Relaxed structures: Fm-3m SnF3(100) on I4/mcm SrS2(001)

1 cell of SnF3(100) on 1 of SrS2(001), with [01-1] along [010]; the film is strained by −0.6% and −0.6% in the plane and +0.2% along its normal. The learned potential PET-MAD placed the film on the substrate, for up to three pairs of terminations. DFT then relaxed up to 6 Å on each side of the interface, with the rest of the substrate held and the rest of the film rigid, and the same atoms of each slab alone.

The interface (30 F, 20 S, 10 Sn and 10 Sr atoms), relaxed in r2SCAN+rVV10:
70
Lattice="6.1029 0 0 0 6.1029 0 0 0 51.84" pbc="T T F"
S 2.316 0.745 6.764
S 3.786 5.364 6.763
Sr 3.056 3.053 8.388
Sr 0.003 6.098 8.379
S 0.743 2.308 10.234
S 5.358 3.8 10.241
S 3.799 0.743 10.339
S 2.304 5.358 10.34
Sr 0 0 12.208
Sr 3.051 3.051 12.208
S 2.308 0.743 14.117
S 5.359 2.308 14.117
S 0.743 3.795 14.117
S 3.795 5.359 14.117
Sr 0 0 16.026
Sr 3.051 3.051 16.026
S 3.795 0.743 17.934
S 0.743 2.308 17.934
S 5.359 3.795 17.934
S 2.308 5.359 17.934
Sr 0 0 19.843
Sr 3.051 3.051 19.843
S 5.357 2.362 21.715
S 0.774 3.832 21.74
S 3.802 5.381 21.747
S 2.332 0.794 21.778
Sr 6.102 0.14 23.669
Sr 3.055 3.105 23.724
F 5.248 4.074 24.458
F 0.881 2.157 24.687
S 2.618 5.586 25.422
F 4.495 2.006 25.596
Sn 6.035 3.328 26.147
F 5.81 5.835 26.07
S 2.185 3.959 26.644
Sn 4.296 0.376 27.341
F 0.053 1.953 27.572
F 4.815 4.131 27.575
F 1.701 0.116 28.496
Sn 1.684 0.113 30.413
F 0.067 1.254 30.409
F 2.817 1.739 30.417
Sn 4.738 3.167 30.412
F 0.541 4.602 30.419
F 3.305 5.079 30.413
F 1.674 0.121 32.398
F 4.746 3.162 32.778
Sn 1.686 0.116 34.762
F 3.592 1.55 34.77
F 0.254 2.027 34.763
Sn 4.735 3.164 34.764
F 3.119 4.305 34.76
F 5.869 4.79 34.767
F 4.725 3.172 36.748
F 1.695 0.11 37.128
Sn 1.684 0.113 39.114
F 0.067 1.254 39.11
F 2.817 1.739 39.118
Sn 4.738 3.167 39.113
F 0.541 4.602 39.121
F 3.305 5.079 39.114
F 1.695 0.093 41.143
F 5.658 3.109 41.197
F 3.75 1.691 42.579
F 3.739 4.51 42.58
Sn 5.102 3.106 43.101
Sn 2.165 0.066 43.273
F 0.4 1.691 43.335
F 0.383 4.538 43.338
F 4.486 3.093 44.909

The strained slab of Fm-3m SnF3(100) alone (30 F and 10 Sn atoms), relaxed in r2SCAN+rVV10:
40
Lattice="6.1029 0 0 0 6.1029 0 0 0 33.6" pbc="T T F"
F 5.028 2.471 6.639
F 0.414 4.379 8.226
Sn 2.045 0.002 8.302
F 3.659 4.387 8.306
Sn 5.09 2.984 8.47
F 0.4 1.61 8.906
F 3.691 1.619 8.982
F 5.152 3.502 10.372
F 1.988 5.688 10.416
F 0.354 0.7 12.445
Sn 5.025 2.613 12.448
F 3.592 4.525 12.449
Sn 1.971 5.662 12.449
F 3.105 1.185 12.453
F 0.828 4.048 12.456
F 1.961 5.67 14.434
F 5.033 2.608 14.814
F 3.879 0.996 16.806
F 0.541 1.474 16.799
Sn 5.022 2.61 16.8
F 3.406 3.751 16.796
F 0.053 4.236 16.804
Sn 1.973 5.665 16.798
F 5.012 2.618 18.784
F 1.982 5.659 19.164
F 0.354 0.7 21.146
Sn 5.025 2.613 21.149
F 3.592 4.525 21.15
F 3.105 1.185 21.154
F 0.828 4.048 21.157
Sn 1.971 5.662 21.15
F 5.946 2.555 23.233
F 1.982 5.642 23.179
F 4.037 1.137 24.615
F 4.027 3.956 24.616
Sn 5.389 2.552 25.138
Sn 2.452 5.614 25.309
F 0.687 1.137 25.371
F 0.67 3.985 25.374
F 4.773 2.539 26.945
